Relaxed structures from a DFT study of these cases:
- a regular Sn-Al bond with added H near the interface of amorphous Al2O3 on SnO(001)
- a regular Sn-Al bond near the interface of amorphous Al2O3 on SnO(001)

They can include metastable forms and reference structures, such as a clean host or a free molecule. Learned potentials proposed many of the starting structures, and made any amorphous part.

A periodic cell (Al50HO123Sn48, charge +1), relaxed in HSE06+D3(BJ):
222
Lattice="10.7281 0 0 0 10.7281 0 0 0 28.4067" pbc="T T T"
Sn 10.02 4.706 1.611
Sn 7.167 7.276 1.647
Sn 9.702 10.042 1.631
Sn 7.108 1.857 1.654
Sn 1.805 2.018 1.673
Sn 4.613 4.588 1.659
Sn 1.858 7.451 1.841
Sn 4.304 9.944 1.865
O 8.621 3.275 2.589
O 0.312 0.743 2.751
O 3.297 6.03 2.756
O 8.671 5.963 2.786
O 5.711 8.536 2.811
O 8.401 8.645 2.849
O 0.342 8.802 2.826
O 5.655 0.489 2.9
O 5.934 3.17 2.919
O 3.258 3.341 2.87
O 0.561 3.423 2.929
O 5.982 5.861 2.878
O 0.636 6.125 2.927
O 8.335 0.618 2.969
O 2.968 0.67 2.962
O 3.023 8.681 3.187
Sn 9.81 2.026 3.872
Sn 7.335 4.551 3.918
Sn 4.462 1.954 4.029
Sn 1.94 4.695 3.992
Sn 4.544 7.227 4.035
Sn 9.835 7.367 3.962
Sn 7.066 9.928 4.005
Sn 1.606 10.115 4.06
H 9.296 2.468 6.249
Sn 6.956 1.651 6.487
Sn 1.819 1.979 6.538
Sn 4.629 4.571 6.523
Sn 10.144 4.783 6.469
Sn 7.176 7.175 6.523
Sn 1.849 7.367 6.545
Sn 9.723 9.924 6.536
Sn 4.332 9.908 6.555
O 8.889 2.893 7.037
O 0.32 0.649 7.614
O 3.287 5.97 7.58
O 5.737 8.512 7.579
O 5.635 0.445 7.727
O 2.99 0.61 7.735
O 6.062 3.132 7.741
O 3.325 3.278 7.66
O 8.668 5.726 7.69
O 8.426 8.459 7.717
O 0.364 8.699 7.679
O 8.312 0.433 7.764
O 0.626 3.385 7.752
O 5.955 5.849 7.818
O 0.632 6.06 7.757
O 3.059 8.651 7.817
Sn 9.823 1.903 8.741
Sn 1.984 4.643 8.831
Sn 4.497 7.254 8.838
Sn 7.053 9.805 8.849
Sn 4.457 1.871 8.868
Sn 7.218 4.567 8.881
Sn 9.872 7.261 8.853
Sn 1.67 10.012 8.852
Sn 1.805 1.844 11.299
Sn 10.013 4.433 11.276
Sn 4.713 4.496 11.343
Sn 1.939 7.253 11.311
Sn 9.731 9.917 11.326
Sn 7.15 1.733 11.38
Sn 7.155 7.125 11.355
Sn 4.372 9.864 11.397
O 0.315 0.555 12.343
O 8.65 3.077 12.345
O 3.313 3.186 12.331
O 3.364 5.889 12.343
O 8.716 5.764 12.396
O 0.678 5.91 12.436
O 5.764 8.467 12.418
O 0.354 8.577 12.398
O 5.683 0.415 12.538
O 2.993 0.534 12.52
O 0.61 3.2 12.531
O 8.361 0.373 12.577
O 5.968 3.1 12.588
O 6.039 5.774 12.599
O 8.437 8.404 12.551
O 3.066 8.567 12.647
Sn 9.924 7.145 13.376
Sn 2.023 4.512 13.542
Sn 4.454 1.84 13.68
Sn 9.888 1.847 13.653
Sn 7.363 4.414 13.671
Sn 4.526 7.161 13.713
Sn 7.048 9.794 13.68
Sn 1.678 9.943 13.679
O 10.502 4.575 15.643
Al 10.414 6.537 15.913
O 1.517 6.276 16.079
O 3.076 8.824 16.406
Al 1.367 4.56 16.581
O 0.101 8.218 16.662
O 8.945 6.069 16.92
O 2.579 3.478 17.004
Al 1.881 7.743 16.968
Al 9.538 4.397 17.12
O 8.877 0.057 17.306
O 0.542 1.637 17.309
O 8.633 2.989 17.587
Al 9.86 9.304 17.646
Al 3.857 9.801 17.585
O 5.813 4.051 17.669
Al 2.17 2.013 17.808
O 3.372 0.715 17.881
Al 9.684 1.531 17.89
O 8.302 8.552 17.962
O 5.643 9.42 17.971
O 0.282 4.735 18.075
Al 7.325 10.229 18.188
Al 6.958 2.991 18.385
Al 8.35 6.862 18.383
O 4.351 6.713 18.484
O 6.702 1.248 18.699
O 1.715 7.128 18.656
O 6.746 6.648 18.898
Al 5.73 5.155 19.016
Al 5.527 7.917 18.97
O 3.035 9.337 19.093
O 10.694 9.447 19.211
Al 0.488 5.947 19.387
O 9.573 1.25 19.605
O 9.447 6.214 19.59
O 2.194 1.966 19.667
Al 3.226 6.187 19.695
Al 3.001 0.297 19.813
O 7.067 4.096 19.806
Al 1.569 8.599 19.932
O 7.665 10.13 19.967
O 1.884 5.041 20.192
O 4.555 5.168 20.42
Al 6.411 0.794 20.465
Al 9.522 10.097 20.451
O 4.548 0.61 20.64
O 5.67 8.41 20.694
Al 2.082 3.329 20.798
O 0.532 7.304 20.778
O 2.98 7.382 21.029
Al 9.968 2.042 21.074
O 1.88 10.02 21.077
O 8.921 8.49 21.307
O 6.234 2.308 21.42
Al 9.395 6.706 21.364
Al 7.209 9.023 21.524
O 0.554 3.082 21.576
Al 7.23 3.901 21.572
O 10.046 0.42 21.826
O 3.547 3.189 21.789
O 8.832 3.168 21.817
O 7.851 5.823 21.896
Al 4.447 7.938 21.902
Al 4.609 1.817 21.952
Al 1.471 6.448 22.069
O 6.832 10.694 22.096
Al 4.325 4.861 22.209
O 10.565 5.609 22.335
O 4.97 6.507 22.718
Al 2.081 9.497 22.73
Al 10.092 3.928 22.902
O 2.614 5.307 22.888
O 3.84 9.23 22.949
O 5.994 4.337 22.997
Al 6.709 6.365 23.127
O 6.878 8.255 23.083
O 1.48 7.865 23.219
Al 10.48 0.592 23.536
O 4.376 1.095 23.538
Al 7.36 0.63 23.601
O 1.34 10.626 23.825
O 10.477 2.315 23.903
O 7.273 2.284 24.118
O 8.92 10.701 24.104
O 9.107 4.418 24.324
Al 4.654 9.998 24.327
O 3.978 3.684 24.632
Al 2.642 4.838 24.613
Al 5.844 3.364 24.659
O 7.124 6.646 24.831
O 6.395 10.412 24.811
Al 1.44 7.456 24.92
Al 6.914 8.454 24.883
Al 3.714 1.847 25.068
O 1.06 4.312 25.184
O 5.12 8.429 25.25
Al 8.373 3.013 25.395
O 2.879 6.447 25.396
Al 0.471 2.56 25.54
O 10.667 6.731 25.451
O 3.577 10.624 25.597
O 2.073 1.844 25.672
Al 10.08 5.039 25.677
Al 1.658 0.015 25.77
O 1.41 8.924 25.792
O 10.666 0.594 25.939
O 5.27 2.049 25.87
O 6.964 4.042 25.881
Al 9.063 10.612 25.883
O 8.461 8.87 26.008
Al 7.051 5.726 26.325
Al 4.31 7.217 26.277
Al 6.291 0.752 26.406
O 7.994 1.181 26.422
O 9.837 3.332 26.427
Al 9.589 7.563 26.647
O 8.759 5.99 26.841
O 5.537 6.242 26.983
Al 3.859 9.999 27.328
O 3.404 8.247 27.413
Al 1.587 8.704 27.57
O 5.48 10.536 27.58
O 2.12 10.417 27.67
O 10.675 8.152 27.877

A periodic cell (Al50HO123Sn48, net moment 1 μB), relaxed in HSE06+D3(BJ):
222
Lattice="10.7281 0 0 0 10.7281 0 0 0 28.4067" pbc="T T T"
Sn 10.087 4.708 1.616
Sn 7.15 1.922 1.683
Sn 4.635 4.623 1.714
Sn 7.183 7.366 1.667
Sn 9.727 10.088 1.7
Sn 1.831 2.017 1.757
Sn 1.873 7.457 1.872
Sn 4.31 9.996 1.913
O 8.677 3.313 2.603
O 8.704 6.029 2.696
O 0.339 0.731 2.83
O 3.316 6.045 2.797
O 5.676 0.572 2.89
O 3.303 3.357 2.925
O 6.024 5.938 2.89
O 0.652 6.11 2.924
O 5.712 8.615 2.862
O 8.406 8.7 2.906
O 0.358 8.788 2.854
O 2.999 0.678 3.045
O 8.355 0.667 2.977
O 6.003 3.246 2.966
O 0.603 3.413 2.962
O 3.036 8.69 3.195
Sn 7.404 4.629 3.889
Sn 9.83 2.06 3.978
Sn 9.849 7.369 3.979
Sn 7.078 10.007 4.045
Sn 4.514 1.995 4.087
Sn 1.948 4.704 4.056
Sn 4.558 7.266 4.075
Sn 1.625 10.106 4.119
H 6.091 4.617 5.346
Sn 1.768 1.943 6.547
Sn 7.12 1.9 6.513
Sn 9.907 4.603 6.493
Sn 1.813 7.29 6.54
Sn 7.163 7.258 6.515
Sn 4.383 9.944 6.536
Sn 9.753 9.966 6.518
Sn 4.5 4.579 6.559
O 5.72 0.541 7.638
O 0.358 0.597 7.63
O 8.53 3.246 7.595
O 8.563 5.921 7.632
O 0.389 8.639 7.63
O 5.759 8.59 7.62
O 3.037 0.57 7.698
O 8.397 0.563 7.699
O 3.155 3.247 7.718
O 5.831 3.224 7.713
O 0.474 3.276 7.731
O 3.193 5.948 7.692
O 5.87 5.91 7.692
O 0.525 5.958 7.69
O 8.441 8.602 7.702
O 3.084 8.622 7.758
Sn 4.452 1.883 8.826
Sn 9.8 1.913 8.787
Sn 1.83 4.608 8.834
Sn 7.218 4.572 8.783
Sn 4.497 7.264 8.822
Sn 9.846 7.271 8.794
Sn 7.071 9.936 8.796
Sn 1.704 9.965 8.808
Sn 9.934 4.452 11.238
Sn 1.78 1.81 11.251
Sn 7.122 1.821 11.307
Sn 4.617 4.519 11.271
Sn 1.901 7.221 11.281
Sn 7.146 7.218 11.292
Sn 4.38 9.884 11.34
Sn 9.736 9.912 11.28
O 0.326 0.505 12.349
O 3.235 3.157 12.311
O 5.695 0.499 12.449
O 8.576 3.151 12.372
O 8.647 5.837 12.356
O 0.6 5.86 12.405
O 3.28 5.858 12.378
O 0.378 8.527 12.373
O 5.776 8.555 12.425
O 8.363 0.449 12.477
O 3.005 0.5 12.491
O 0.535 3.166 12.454
O 5.894 3.181 12.523
O 5.969 5.853 12.466
O 3.078 8.54 12.581
O 8.459 8.484 12.573
Sn 9.897 7.153 13.355
Sn 1.948 4.466 13.503
Sn 9.843 1.845 13.597
Sn 4.437 1.857 13.619
Sn 7.27 4.499 13.603
Sn 1.688 9.915 13.631
Sn 7.054 9.889 13.628
Sn 4.513 7.179 13.655
O 10.475 4.558 15.648
Al 10.393 6.518 15.893
O 1.499 6.257 16.074
O 3.071 8.798 16.435
Al 1.357 4.535 16.552
O 0.089 8.198 16.671
O 8.936 6.056 16.932
O 2.566 3.465 17.02
Al 1.864 7.719 16.963
Al 9.53 4.386 17.131
O 8.875 0.043 17.326
O 0.542 1.608 17.334
O 8.632 2.975 17.61
Al 3.854 9.78 17.6
O 5.806 4.033 17.694
Al 9.859 9.29 17.654
Al 2.168 1.997 17.821
O 3.368 0.695 17.902
Al 9.681 1.517 17.907
O 8.301 8.539 17.978
O 5.643 9.404 17.988
O 0.282 4.715 18.076
Al 7.325 10.213 18.2
Al 6.956 2.977 18.402
Al 8.352 6.848 18.394
O 4.362 6.689 18.504
O 6.702 1.232 18.717
O 1.719 7.11 18.662
O 6.751 6.634 18.921
Al 5.729 5.143 19.033
Al 5.53 7.902 18.985
O 3.049 9.317 19.119
O 10.696 9.43 19.221
Al 0.491 5.926 19.384
O 9.574 1.231 19.624
O 9.451 6.197 19.599
O 2.198 1.949 19.683
Al 3.226 6.168 19.706
Al 3.005 0.28 19.826
O 7.069 4.082 19.824
Al 1.572 8.581 19.939
O 7.666 10.114 19.981
O 1.884 5.022 20.202
O 4.553 5.147 20.437
Al 6.412 0.776 20.481
Al 9.527 10.082 20.461
O 4.55 0.593 20.657
O 5.672 8.394 20.71
Al 2.086 3.313 20.81
O 0.536 7.284 20.787
O 2.983 7.36 21.044
Al 9.973 2.021 21.093
O 1.879 10 21.09
O 8.925 8.472 21.317
O 6.235 2.291 21.435
Al 9.402 6.688 21.371
Al 7.214 9.006 21.536
O 0.558 3.065 21.589
Al 7.233 3.882 21.587
O 10.052 0.399 21.843
O 8.836 3.15 21.83
O 3.548 3.17 21.804
O 7.857 5.806 21.908
Al 4.449 7.921 21.916
Al 4.611 1.799 21.969
Al 1.474 6.43 22.079
O 6.836 10.677 22.11
Al 4.327 4.843 22.224
O 10.569 5.591 22.346
O 4.976 6.489 22.73
Al 2.084 9.476 22.743
Al 10.097 3.91 22.915
O 2.618 5.289 22.901
O 5.997 4.319 23.009
O 3.843 9.212 22.964
Al 6.715 6.348 23.139
O 6.887 8.237 23.094
O 1.482 7.844 23.232
Al 7.362 0.609 23.616
Al 10.487 0.569 23.558
O 4.377 1.076 23.554
O 1.349 10.606 23.839
O 10.483 2.295 23.911
O 7.275 2.265 24.125
O 8.923 10.678 24.115
O 9.109 4.396 24.334
Al 4.654 9.975 24.351
O 3.981 3.665 24.645
Al 2.645 4.821 24.627
Al 5.846 3.345 24.672
O 7.132 6.626 24.84
O 6.397 10.392 24.823
Al 1.441 7.438 24.936
Al 6.918 8.434 24.895
Al 3.718 1.822 25.087
O 1.063 4.293 25.192
O 5.124 8.404 25.253
Al 8.375 2.988 25.408
O 2.881 6.429 25.41
O 10.665 6.71 25.454
Al 0.475 2.541 25.55
O 3.586 10.61 25.623
O 2.076 1.824 25.686
Al 10.079 5.019 25.689
O 1.422 8.902 25.809
Al 1.667 10.719 25.797
O 10.669 0.572 25.937
O 5.277 2.032 25.882
O 6.969 4.021 25.889
Al 9.067 10.589 25.896
O 8.463 8.849 26.016
Al 7.054 5.705 26.336
Al 4.311 7.204 26.294
Al 6.297 0.735 26.422
O 8.001 1.166 26.422
O 9.841 3.31 26.433
Al 9.59 7.541 26.659
O 8.762 5.966 26.848
O 5.537 6.218 26.981
O 3.415 8.235 27.429
Al 3.864 9.989 27.378
Al 1.591 8.68 27.599
O 5.495 10.51 27.587
O 2.116 10.399 27.679
O 10.678 8.126 27.876

A periodic cell (Al50HO123Sn48, charge -1), relaxed in HSE06+D3(BJ):
222
Lattice="10.7281 0 0 0 10.7281 0 0 0 28.4067" pbc="T T T"
Sn 10.198 4.745 1.392
Sn 7.225 2.019 1.571
Sn 7.221 7.355 1.598
Sn 9.698 10.13 1.626
Sn 1.906 2.065 1.711
Sn 4.774 4.694 1.742
Sn 1.911 7.52 1.854
Sn 4.282 10.052 1.932
O 8.935 3.181 2.134
O 8.899 6.183 2.303
O 0.344 0.772 2.717
O 3.422 6.136 2.723
O 5.657 8.671 2.845
O 8.347 8.743 2.81
O 0.314 8.833 2.787
O 5.635 0.604 2.887
O 8.326 0.696 2.877
O 3.443 3.429 2.887
O 0.728 3.465 2.881
O 0.765 6.164 2.902
O 6.167 3.265 3.008
O 6.135 6.001 3.002
O 2.982 0.753 3.063
O 2.987 8.767 3.191
Sn 9.84 2.182 3.777
Sn 9.839 7.338 3.82
Sn 7.435 4.644 4.043
Sn 1.989 4.755 4.011
Sn 7.065 10.05 3.972
Sn 4.576 2.043 4.076
Sn 4.595 7.318 4.069
Sn 1.558 10.175 4.072
H 6.236 4.612 5.455
Sn 7.107 1.914 6.51
Sn 4.455 4.599 6.53
Sn 9.945 4.611 6.506
Sn 7.134 7.255 6.512
Sn 4.362 9.967 6.535
Sn 9.743 9.971 6.508
Sn 1.773 1.988 6.587
Sn 1.8 7.294 6.579
O 0.353 0.614 7.635
O 5.716 0.55 7.642
O 8.521 3.246 7.603
O 8.537 5.922 7.632
O 5.738 8.607 7.618
O 3.037 0.592 7.724
O 8.392 0.562 7.705
O 5.813 3.224 7.72
O 5.836 5.936 7.716
O 0.494 5.973 7.743
O 8.416 8.601 7.697
O 0.366 8.654 7.66
O 3.11 3.249 7.825
O 0.46 3.289 7.795
O 3.129 6 7.787
O 3.072 8.659 7.778
Sn 4.45 1.902 8.843
Sn 9.781 1.916 8.791
Sn 7.194 4.578 8.764
Sn 4.481 7.285 8.836
Sn 9.808 7.278 8.799
Sn 7.053 9.941 8.781
Sn 1.688 9.989 8.814
Sn 1.815 4.629 8.897
Sn 9.912 4.453 11.242
Sn 1.77 1.82 11.255
Sn 7.113 1.824 11.304
Sn 4.596 4.53 11.274
Sn 1.881 7.23 11.289
Sn 7.124 7.223 11.289
Sn 4.367 9.895 11.338
Sn 9.726 9.918 11.28
O 3.221 3.171 12.334
O 0.319 0.51 12.358
O 8.561 3.15 12.394
O 8.623 5.834 12.376
O 0.579 5.867 12.423
O 3.256 5.87 12.4
O 0.359 8.536 12.397
O 5.758 8.564 12.433
O 8.357 0.449 12.49
O 2.997 0.516 12.508
O 5.689 0.506 12.458
O 0.519 3.172 12.469
O 5.879 3.189 12.522
O 5.945 5.862 12.478
O 8.438 8.483 12.587
O 3.061 8.553 12.594
Sn 9.874 7.156 13.361
Sn 1.93 4.472 13.506
Sn 9.829 1.844 13.602
Sn 4.431 1.864 13.621
Sn 7.249 4.502 13.606
Sn 1.675 9.927 13.634
Sn 7.041 9.893 13.63
Sn 4.498 7.191 13.658
O 10.463 4.551 15.654
Al 10.382 6.514 15.89
O 1.486 6.254 16.08
Al 1.354 4.527 16.536
O 3.066 8.79 16.451
O 0.083 8.192 16.684
O 8.931 6.05 16.943
O 2.558 3.46 17.032
Al 1.855 7.713 16.967
Al 9.529 4.382 17.139
O 8.873 0.04 17.343
O 0.542 1.592 17.355
O 8.633 2.97 17.63
Al 3.852 9.773 17.609
O 5.804 4.025 17.708
Al 9.858 9.286 17.665
Al 2.166 1.991 17.831
O 3.368 0.688 17.915
Al 9.681 1.511 17.925
O 8.299 8.534 17.989
O 5.642 9.398 17.998
O 0.282 4.708 18.078
Al 7.324 10.206 18.209
Al 6.956 2.971 18.416
Al 8.352 6.843 18.403
O 4.365 6.68 18.514
O 6.701 1.226 18.729
O 1.72 7.104 18.669
O 6.752 6.629 18.935
Al 5.729 5.138 19.045
Al 5.528 7.896 18.994
O 3.053 9.309 19.131
O 10.696 9.423 19.232
Al 0.492 5.916 19.385
O 9.575 1.22 19.643
O 9.452 6.19 19.606
O 2.199 1.941 19.694
Al 3.225 6.161 19.713
Al 3.004 0.272 19.836
O 7.068 4.077 19.837
Al 1.574 8.572 19.948
O 7.667 10.106 19.99
O 1.884 5.014 20.206
O 4.551 5.139 20.445
Al 6.412 0.768 20.491
Al 9.529 10.075 20.475
O 4.55 0.584 20.667
O 5.67 8.389 20.718
Al 2.086 3.306 20.818
O 0.537 7.275 20.792
Al 9.977 2.006 21.116
O 2.984 7.353 21.051
O 1.879 9.991 21.098
O 8.925 8.462 21.323
O 6.233 2.284 21.441
Al 9.402 6.678 21.378
Al 7.214 8.999 21.543
O 0.56 3.058 21.596
Al 7.234 3.872 21.599
O 8.837 3.142 21.836
O 3.55 3.162 21.809
O 10.057 0.384 21.862
O 7.857 5.797 21.914
Al 4.449 7.916 21.927
Al 4.61 1.789 21.981
Al 1.473 6.422 22.088
O 6.836 10.669 22.116
Al 4.326 4.834 22.233
O 10.568 5.582 22.351
O 4.976 6.48 22.733
Al 2.083 9.467 22.752
Al 10.097 3.901 22.926
O 2.617 5.279 22.904
O 5.995 4.312 23.014
O 3.842 9.207 22.972
Al 6.714 6.34 23.145
O 6.886 8.226 23.096
O 1.478 7.835 23.238
Al 7.356 0.594 23.629
Al 10.486 0.552 23.589
O 4.373 1.068 23.563
O 1.356 10.598 23.844
O 10.479 2.285 23.911
O 7.269 2.255 24.119
O 8.914 10.658 24.12
O 9.103 4.384 24.337
Al 4.646 9.961 24.374
O 3.977 3.653 24.647
Al 2.642 4.81 24.634
Al 5.84 3.332 24.68
O 7.138 6.617 24.841
O 6.391 10.381 24.828
Al 1.428 7.428 24.945
Al 6.912 8.424 24.9
Al 3.715 1.803 25.103
O 1.054 4.282 25.184
O 5.119 8.384 25.238
Al 8.37 2.968 25.412
O 2.867 6.419 25.41
O 10.648 6.698 25.445
Al 0.473 2.531 25.551
O 3.588 10.609 25.643
O 2.071 1.817 25.693
Al 10.069 5.006 25.697
O 1.424 8.889 25.815
Al 1.672 10.703 25.818
O 10.665 0.557 25.91
O 5.277 2.023 25.889
O 6.969 4.006 25.888
Al 9.062 10.57 25.906
O 8.449 8.835 26.012
Al 7.042 5.689 26.336
Al 4.298 7.201 26.291
Al 6.296 0.728 26.439
O 8.002 1.162 26.408
O 9.837 3.294 26.432
Al 9.575 7.526 26.659
O 8.751 5.948 26.846
O 5.51 6.184 26.944
O 3.418 8.236 27.423
Al 3.859 9.99 27.439
Al 1.587 8.664 27.622
O 5.509 10.475 27.577
O 2.096 10.393 27.676
O 10.661 8.126 27.854

A periodic cell (Al50HO123Sn48, charge -1), relaxed in HSE06+D3(BJ):
222
Lattice="10.7281 0 0 0 10.7281 0 0 0 28.4067" pbc="T T T"
Sn 7.154 7.561 1.46
Sn 4.548 4.681 1.61
Sn 10.008 4.769 1.592
Sn 7.11 2.11 1.721
Sn 9.707 10.211 1.7
Sn 1.777 2.038 1.814
Sn 1.802 7.472 1.839
Sn 4.256 10.123 1.889
O 8.699 6.285 2.373
O 5.883 6.148 2.524
O 3.222 6.045 2.736
O 5.646 0.749 2.803
O 8.613 3.535 2.769
O 0.324 8.801 2.811
O 5.67 8.793 2.762
O 8.368 8.873 2.823
O 0.3 0.741 2.926
O 3.231 3.356 2.92
O 0.587 6.098 2.878
O 8.318 0.84 2.966
O 0.551 3.407 2.992
O 5.906 3.448 2.956
O 2.977 0.683 3.099
O 3.003 8.707 3.103
Sn 7.275 4.871 3.895
Sn 4.574 7.324 3.918
Sn 9.725 7.426 3.86
Sn 9.776 2.142 4.031
Sn 1.901 4.74 4.022
Sn 7.035 10.09 4.017
Sn 4.501 2.085 4.079
Sn 1.592 10.09 4.135
H 7.238 3.432 5.322
Sn 7.224 1.87 6.413
Sn 1.806 1.959 6.543
Sn 4.607 4.552 6.5
Sn 9.952 4.568 6.511
Sn 7.16 7.23 6.508
Sn 1.808 7.35 6.52
Sn 4.427 9.93 6.599
Sn 9.687 9.959 6.607
O 0.397 0.638 7.612
O 8.63 3.105 7.584
O 3.241 5.974 7.558
O 5.731 8.475 7.637
O 3.042 0.627 7.723
O 5.917 3.105 7.656
O 0.567 3.319 7.727
O 3.251 3.296 7.651
O 5.926 5.803 7.727
O 8.604 5.809 7.657
O 0.564 5.995 7.668
O 0.354 8.672 7.681
O 8.411 8.481 7.758
O 3.057 8.648 7.79
O 5.677 0.361 7.863
O 8.524 0.372 8.011
Sn 4.513 1.866 8.824
Sn 9.847 1.85 8.838
Sn 7.273 4.457 8.764
Sn 1.921 4.636 8.765
Sn 4.494 7.202 8.802
Sn 9.851 7.222 8.807
Sn 1.701 10.001 8.814
Sn 7.071 9.831 8.916
Sn 9.975 4.404 11.23
Sn 7.177 1.722 11.328
Sn 1.835 1.809 11.251
Sn 4.668 4.48 11.275
Sn 7.142 7.125 11.308
Sn 1.918 7.223 11.285
Sn 9.765 9.88 11.294
Sn 4.396 9.838 11.356
O 0.371 0.505 12.337
O 8.639 3.062 12.36
O 3.302 3.165 12.355
O 8.679 5.738 12.393
O 0.636 5.868 12.419
O 3.304 5.86 12.36
O 0.361 8.535 12.423
O 5.761 8.464 12.433
O 5.733 0.407 12.492
O 3.045 0.507 12.516
O 5.963 3.086 12.513
O 0.596 3.168 12.474
O 5.993 5.766 12.549
O 8.41 0.365 12.558
O 8.432 8.382 12.571
O 3.069 8.539 12.619
Sn 9.903 7.108 13.355
Sn 1.992 4.472 13.503
Sn 4.489 1.816 13.63
Sn 9.899 1.807 13.606
Sn 7.323 4.403 13.616
Sn 7.07 9.79 13.648
Sn 1.704 9.921 13.644
Sn 4.518 7.133 13.672
O 10.485 4.55 15.653
Al 10.397 6.515 15.887
O 1.501 6.26 16.083
O 3.075 8.799 16.449
Al 1.37 4.533 16.537
O 0.092 8.197 16.68
O 8.943 6.051 16.937
O 2.573 3.469 17.038
Al 1.864 7.721 16.964
Al 9.543 4.383 17.131
O 8.88 0.046 17.337
O 0.549 1.603 17.353
O 8.64 2.977 17.625
Al 3.859 9.783 17.606
O 5.81 4.035 17.701
Al 9.864 9.291 17.658
Al 2.174 1.999 17.831
O 3.374 0.697 17.915
Al 9.687 1.518 17.919
O 8.306 8.539 17.982
O 5.649 9.408 17.994
O 0.291 4.714 18.078
Al 7.331 10.213 18.203
Al 6.963 2.981 18.407
Al 8.359 6.848 18.393
O 4.371 6.689 18.509
O 6.707 1.236 18.722
O 1.728 7.113 18.667
O 6.758 6.637 18.927
Al 5.733 5.148 19.038
Al 5.536 7.905 18.988
O 3.06 9.317 19.128
O 10.702 9.432 19.226
Al 0.497 5.926 19.381
O 9.579 1.229 19.637
O 9.457 6.2 19.601
O 2.203 1.95 19.693
Al 3.23 6.173 19.708
Al 3.009 0.281 19.832
O 7.072 4.086 19.83
Al 1.579 8.582 19.942
O 7.672 10.115 19.984
O 1.889 5.027 20.207
O 4.555 5.15 20.44
Al 6.415 0.779 20.483
Al 9.535 10.087 20.469
O 4.554 0.595 20.662
O 5.676 8.399 20.712
Al 2.089 3.317 20.813
O 0.54 7.287 20.788
O 2.988 7.364 21.047
Al 9.98 2.018 21.108
O 1.883 10.001 21.093
O 8.93 8.475 21.32
O 6.236 2.295 21.436
Al 9.407 6.691 21.372
Al 7.219 9.011 21.537
O 0.561 3.073 21.587
Al 7.236 3.884 21.592
O 3.551 3.175 21.806
O 8.839 3.152 21.831
O 10.063 0.398 21.857
O 7.861 5.81 21.909
Al 4.453 7.928 21.921
Al 4.612 1.802 21.974
Al 1.477 6.433 22.081
O 6.839 10.681 22.108
Al 4.328 4.847 22.228
O 10.571 5.595 22.347
O 4.978 6.493 22.728
Al 2.086 9.478 22.747
Al 10.098 3.914 22.918
O 2.621 5.293 22.904
O 5.998 4.324 23.008
O 3.845 9.219 22.967
Al 6.716 6.352 23.138
O 6.887 8.239 23.09
O 1.483 7.845 23.234
Al 7.357 0.613 23.618
Al 10.49 0.57 23.583
O 4.374 1.082 23.556
O 1.36 10.612 23.837
O 10.486 2.304 23.903
O 7.271 2.271 24.118
O 8.914 10.68 24.11
O 9.104 4.4 24.331
Al 4.645 9.977 24.368
O 3.981 3.67 24.644
Al 2.647 4.828 24.633
Al 5.843 3.348 24.672
O 7.127 6.629 24.837
O 6.39 10.397 24.818
Al 1.436 7.44 24.941
Al 6.91 8.438 24.893
Al 3.717 1.821 25.095
O 1.059 4.302 25.184
O 5.118 8.402 25.243
Al 8.37 2.988 25.41
O 2.877 6.434 25.416
O 10.654 6.716 25.448
Al 0.475 2.55 25.544
O 3.591 10.627 25.638
O 2.073 1.834 25.683
Al 10.071 5.024 25.689
O 1.434 8.903 25.806
Al 1.673 10.72 25.807
O 10.665 0.572 25.895
O 5.28 2.039 25.88
O 6.966 4.026 25.884
Al 9.061 10.587 25.894
O 8.445 8.852 25.994
Al 7.045 5.709 26.334
Al 4.303 7.223 26.305
Al 6.297 0.741 26.422
O 8.002 1.175 26.408
O 9.839 3.312 26.424
Al 9.569 7.549 26.651
O 8.754 5.967 26.837
O 5.528 6.221 26.974
O 3.417 8.258 27.438
Al 3.855 10.019 27.435
Al 1.577 8.689 27.612
O 5.508 10.507 27.575
O 2.089 10.415 27.662
O 10.642 8.176 27.843
